Relaxed structures: P212121 Rb2S5(001) on Cmcm CaPtO3(001)

2 cells of Rb2S5(001) on 6 of CaPtO3(001), with [100] along [3-10]; the film is strained by +4.9% and −1.1% in the plane and −1.2% along its normal. The learned potential PET-MAD placed the film on the substrate, for up to three pairs of terminations. DFT then relaxed up to 6 Å on each side of the interface, with the rest of the substrate held and the rest of the film rigid, and the same atoms of each slab alone.

The interface (36 Ca, 108 O, 36 Pt, 24 Rb and 60 S atoms), relaxed in r2SCAN+rVV10:
264
Lattice="-4.713 4.9245 0 -9.4261 -9.8489 0 0 0 61.44" pbc="T T F"
O -9.204 -9.311 6.905
O -7.633 -4.387 6.905
O -6.062 0.537 6.905
Ca -8.104 -7.371 7.177
Ca -6.533 -2.447 7.177
Ca -4.962 2.478 7.177
O -12.572 -6.183 8.486
O -9.38 -6.153 8.498
O -6.288 -6.183 8.486
O -4.717 -1.259 8.486
O -7.808 -1.229 8.498
O -1.524 -1.229 8.498
Pt -14.097 -4.9 8.797
Pt -7.813 -4.9 8.797
Pt -6.242 0.025 8.797
Pt -10.957 -4.974 8.858
Pt -9.386 -0.05 8.858
Pt -3.102 -0.05 8.858
O -12.501 -3.668 9.132
O -6.217 -3.668 9.132
O -4.646 1.256 9.132
O -9.421 -3.695 9.167
O -7.85 1.229 9.167
O -1.566 1.229 9.167
Ca -9.408 -7.43 10.648
Ca -11.005 -2.478 10.602
Ca -7.837 -2.506 10.648
Ca -4.721 -2.478 10.602
Ca -6.266 2.418 10.648
Ca -3.15 2.446 10.602
O -10.991 -5.773 10.681
O -7.87 -5.727 10.665
O -9.42 -0.849 10.681
O -6.299 -0.802 10.665
O -3.136 -0.849 10.681
O -4.728 4.122 10.665
O -12.566 -3.662 12.141
O -6.282 -3.662 12.141
O -4.711 1.262 12.141
O -9.429 -3.659 12.15
O -7.858 1.266 12.15
O -1.574 1.266 12.15
Pt -10.997 -4.924 12.485
Pt -7.855 -4.924 12.485
Pt -4.713 -4.924 12.485
Pt -6.284 0 12.485
Pt -3.142 0 12.485
Pt 0 0 12.485
O -12.568 -6.195 12.833
O -9.426 -6.195 12.833
O -6.284 -6.195 12.833
O -7.855 -1.271 12.833
O -4.713 -1.271 12.833
O -1.571 -1.271 12.833
O -9.426 -9.031 14.325
Ca -10.997 -7.375 14.325
Ca -7.855 -7.375 14.325
O -10.997 -4.107 14.325
O -7.855 -4.107 14.325
O -4.713 -4.107 14.325
Ca -9.426 -2.451 14.325
Ca -6.284 -2.451 14.325
Ca -3.142 -2.451 14.325
O -6.284 0.818 14.325
O -3.142 0.818 14.325
Ca -4.713 2.474 14.325
O -12.568 -6.195 15.816
O -9.426 -6.195 15.816
O -6.284 -6.195 15.816
O -7.855 -1.271 15.816
O -4.713 -1.271 15.816
O -1.571 -1.271 15.816
Pt -10.997 -4.924 16.164
Pt -7.855 -4.924 16.164
Pt -4.713 -4.924 16.164
Pt -6.284 0 16.164
Pt -3.142 0 16.164
Pt 0 0 16.164
O -12.568 -3.654 16.511
O -9.426 -3.654 16.511
O -6.284 -3.654 16.511
O -7.855 1.271 16.511
O -4.713 1.271 16.511
O -1.571 1.271 16.511
Ca -9.426 -7.398 18.003
O -10.997 -5.742 18.003
O -7.855 -5.742 18.003
Ca -10.997 -2.474 18.003
Ca -7.855 -2.474 18.003
Ca -4.713 -2.474 18.003
O -9.426 -0.818 18.003
O -6.284 -0.818 18.003
O -3.142 -0.818 18.003
Ca -6.284 2.45 18.003
Ca -3.142 2.45 18.003
O -4.713 4.107 18.003
O -12.568 -3.654 19.495
O -9.426 -3.654 19.495
O -6.284 -3.654 19.495
O -7.855 1.271 19.495
O -4.713 1.271 19.495
O -1.571 1.271 19.495
Pt -10.997 -4.924 19.842
Pt -7.855 -4.924 19.842
Pt -4.713 -4.924 19.842
Pt -6.284 0 19.842
Pt -3.142 0 19.842
Pt 0 0 19.842
O -12.568 -6.195 20.19
O -9.426 -6.195 20.19
O -6.284 -6.195 20.19
O -7.855 -1.271 20.19
O -4.713 -1.271 20.19
O -1.571 -1.271 20.19
O -9.426 -9.031 21.682
Ca -10.997 -7.375 21.682
Ca -7.855 -7.375 21.682
O -10.997 -4.107 21.682
O -7.855 -4.107 21.682
O -4.713 -4.107 21.682
Ca -9.426 -2.451 21.682
Ca -6.284 -2.451 21.682
Ca -3.142 -2.451 21.682
O -6.284 0.818 21.682
O -3.142 0.818 21.682
Ca -4.713 2.474 21.682
O -12.568 -6.195 23.173
O -9.426 -6.195 23.173
O -6.284 -6.195 23.173
O -7.855 -1.271 23.173
O -4.713 -1.271 23.173
O -1.571 -1.271 23.173
Pt -10.995 -4.932 23.5
Pt -7.851 -4.926 23.519
Pt -9.425 -0.015 23.52
Pt -6.287 -0.006 23.516
Pt -3.145 -0.007 23.519
Pt -0.001 0.002 23.516
O -12.574 -3.669 23.869
O -9.43 -3.668 23.868
O -6.279 -3.666 23.869
O -7.851 1.254 23.874
O -4.718 1.257 23.866
O -1.571 1.254 23.879
O -11.019 -5.746 25.292
O -6.295 -0.893 25.305
O -9.411 -0.836 25.34
O -4.747 4.064 25.314
Ca -9.403 -7.35 25.375
O -7.827 -5.703 25.358
Ca -7.866 -2.567 25.446
Ca -10.998 -2.454 25.371
Ca -4.721 -2.549 25.396
O -3.159 -0.822 25.354
Ca -6.3 2.433 25.409
Ca -3.132 2.44 25.374
O -12.572 -3.702 26.83
O -7.808 1.216 26.827
O -4.758 1.242 26.794
O -6.27 -3.756 26.904
O -9.37 -3.724 26.878
O -1.52 1.308 26.882
Pt -14.118 -4.934 27.111
Pt -10.995 -4.939 27.137
Pt -6.258 -0.067 27.106
Pt -3.128 0.063 27.148
Pt -9.38 -0.041 27.219
Pt -7.818 -5.026 27.322
O -12.557 -6.168 27.482
O -9.473 -6.239 27.474
O -7.836 -1.306 27.513
O -4.655 -1.222 27.5
O -1.613 -1.191 27.545
O -6.208 -6.23 27.551
Ca -3.316 -2.506 28.83
Ca -9.646 -2.597 28.866
Ca -11.009 -7.033 28.974
O -10.939 -4.545 29.048
O -3.054 0.909 29.021
O -4.397 -4.457 29.075
S -8.158 -4.889 29.645
S -3.581 0.062 30.299
S -5.931 2.506 30.915
S -6.645 -5.005 31.008
Rb -12.811 -4.678 31.052
S -10.776 -2.025 31.34
S -1.952 -0.527 31.38
Rb -7.968 -0.135 31.416
S -10.365 -7.197 31.782
S -5.401 -2.18 31.912
S -10.449 -5.663 33.14
S -5.607 -0.957 33.525
Rb -3.572 1.791 33.532
Rb -8.229 -3.166 33.561
Rb -2.744 -2.346 34.112
Rb -7.645 -7.156 34.172
S -4.99 -4.934 34.333
S -0.268 -0.036 34.308
S -13.427 -5.583 36.003
S -8.714 -0.658 36.003
S -10.123 -3.727 36.487
S -5.41 1.197 36.487
S -8.339 -4.742 36.553
S -3.626 0.182 36.553
Rb -10.494 -7.463 36.67
Rb -5.781 -2.539 36.67
S -9.925 -1.789 37.248
S -5.212 3.135 37.248
S -12.9 -3.642 39.155
S -8.187 1.283 39.155
Rb -8.864 -4.255 39.736
Rb -4.151 0.669 39.736
S -11.059 -6.846 39.833
S -6.346 -1.922 39.833
S -10.12 -8.664 39.95
S -5.407 -3.739 39.95
S -11.74 -2.426 40.362
S -7.027 2.499 40.362
S -11.189 -3.407 42.076
S -6.476 1.517 42.076
Rb -8.744 -1.071 42.226
Rb -4.031 3.854 42.226
Rb -9.507 -6.838 42.807
Rb -4.794 -1.913 42.807
S -7.271 -4.216 42.984
S -2.559 0.708 42.984
S -8.297 -3.605 44.656
S -3.584 1.319 44.656
S -11.616 -5.456 45.115
S -6.903 -0.531 45.115
S -13.398 -4.441 45.193
S -8.685 0.484 45.193
Rb -6.524 -6.651 45.313
Rb -1.811 -1.727 45.313
S -7.087 -2.461 45.894
S -2.374 2.463 45.894
S -8.832 -5.545 47.789
S -4.119 -0.62 47.789
Rb -12.86 -4.927 48.378
Rb -8.146 -0.003 48.378
S -10.665 -2.331 48.472
S -5.952 2.594 48.472
S -6.904 -5.443 48.592
S -2.192 -0.519 48.592
S -9.986 -6.764 49.005
S -5.273 -1.839 49.005
S -10.515 -5.787 50.728
S -5.802 -0.862 50.728
Rb -8.29 -3.195 50.859
Rb -3.577 1.729 50.859
Rb -7.491 -7.208 51.471
Rb -2.778 -2.284 51.471
S -4.996 -4.875 51.606
S -0.283 0.05 51.606
S -13.414 -5.491 53.282
S -8.701 -0.567 53.282
S -10.055 -3.708 53.715
S -5.342 1.216 53.715
Rb -10.576 -7.452 53.954
S -8.35 -4.804 53.96
Rb -5.863 -2.528 53.954
S -3.637 0.121 53.96
S -9.88 -1.796 54.506
S -5.167 3.129 54.506

The strained slab of P212121 Rb2S5(001) alone (24 Rb and 60 S atoms), relaxed in r2SCAN+rVV10:
84
Lattice="-4.713 4.9245 0 -9.4261 -9.8489 0 0 0 38.4" pbc="T T F"
S -8.88 -5.684 7.202
S -4.163 -0.758 7.201
Rb -12.896 -4.921 7.845
Rb -8.183 0.004 7.842
S -10.684 -2.384 7.856
S -5.969 2.539 7.857
S -6.997 -5.546 8.039
S -2.279 -0.622 8.04
S -10.072 -6.876 8.434
S -5.357 -1.951 8.43
S -10.583 -5.882 10.158
S -5.87 -0.959 10.155
Rb -8.379 -3.259 10.263
Rb -3.664 1.663 10.263
Rb -7.558 -7.268 10.892
Rb -2.845 -2.344 10.891
S -5.031 -5.014 11.021
S -0.318 -0.09 11.021
S -13.462 -5.62 12.712
S -8.749 -0.695 12.712
S -10.158 -3.764 13.196
S -5.445 1.16 13.196
S -8.374 -4.779 13.263
S -3.661 0.145 13.263
Rb -10.529 -7.5 13.379
Rb -5.816 -2.576 13.379
S -9.96 -1.826 13.957
S -5.247 3.098 13.957
S -12.935 -3.678 15.864
S -8.222 1.246 15.864
Rb -8.899 -4.292 16.445
Rb -4.186 0.632 16.445
S -11.094 -6.883 16.542
S -6.381 -1.958 16.542
S -10.156 -8.7 16.658
S -5.443 -3.776 16.658
S -11.775 -2.462 17.071
S -7.062 2.462 17.071
S -11.224 -3.444 18.785
S -6.511 1.48 18.785
Rb -8.779 -1.108 18.935
Rb -4.066 3.817 18.935
Rb -9.542 -6.875 19.516
Rb -4.829 -1.95 19.516
S -7.307 -4.253 19.693
S -2.594 0.672 19.693
S -8.332 -3.642 21.365
S -3.619 1.282 21.365
S -11.651 -5.493 21.824
S -6.938 -0.568 21.824
S -13.433 -4.478 21.902
S -8.72 0.447 21.902
Rb -6.559 -6.688 22.022
Rb -1.846 -1.764 22.022
S -7.123 -2.498 22.603
S -2.41 2.426 22.603
S -8.868 -5.581 24.498
S -4.154 -0.657 24.498
Rb -12.895 -4.964 25.087
Rb -8.182 -0.04 25.087
S -10.7 -2.368 25.18
S -5.987 2.557 25.18
S -6.94 -5.48 25.301
S -2.227 -0.556 25.301
S -10.021 -6.801 25.714
S -5.308 -1.876 25.714
S -10.55 -5.824 27.437
S -5.837 -0.899 27.437
Rb -8.325 -3.232 27.568
Rb -3.612 1.692 27.568
Rb -7.526 -7.245 28.18
Rb -2.813 -2.32 28.18
S -5.031 -4.912 28.315
S -0.318 0.013 28.315
S -13.449 -5.528 29.991
S -8.736 -0.604 29.991
S -10.09 -3.745 30.424
S -5.377 1.179 30.424
Rb -10.611 -7.489 30.663
S -8.385 -4.841 30.669
Rb -5.898 -2.565 30.663
S -3.672 0.084 30.669
S -9.915 -1.832 31.215
S -5.202 3.092 31.215
